Relaxed crystal structures

Sr3Ni2O5 (Immm), relaxed in r2SCAN+U+rVV10:
{"group": "Immm", "cell": {"a": 3.525, "b": 3.79, "c": 20.054}, "sites": [["Sr", "2a", 0, 0, 0], ["Sr", "4i", 0, 0, 0.185], ["Ni", "4i", 0, 0, 0.4043], ["O", "2c", 0.5, 0.5, 0], ["O", "4i", 0, 0, 0.3102], ["O", "4j", 0.5, 0, 0.0951]]}

NaNiIO6 (P312), relaxed in r2SCAN:
{"group": "P312", "cell": {"a": 4.935, "c": 5.189}, "sites": [["Na", "1a", 0, 0, 0], ["Ni", "1d", "1/3", "2/3", 0.5], ["I", "1f", "2/3", "1/3", 0.5], ["O", "6l", 0.003, 0.3737, 0.7019]]}

Na2NiO2 (Cmc21), relaxed in r2SCAN+U+rVV10:
{"group": "Cmc2_1", "cell": {"a": 2.803, "b": 9.975, "c": 8.195}, "sites": [["Na", "4a", 0, 0.1035, 0], ["Na", "4a", 0, 0.3491, 0.1782], ["Ni", "4a", 0, 0.3786, 0.846], ["O", "4a", 0, 0.0194, 0.2574], ["O", "4a", 0, 0.2214, 0.4414]]}

La2MgNiO6 (C2/m), relaxed in r2SCAN+U+rVV10:
{"group": "C2/m", "cell": {"a": 9.374, "b": 5.4, "c": 5.471, "beta": 125.43}, "sites": [["La", "4i", 0.2493, 0, 0.7468], ["Mg", "2a", 0, 0, 0], ["Ni", "2d", 0, 0.5, 0.5], ["O", "4i", 0.26, 0, 0.2027], ["O", "8j", 0.0305, 0.2584, 0.2916]]}
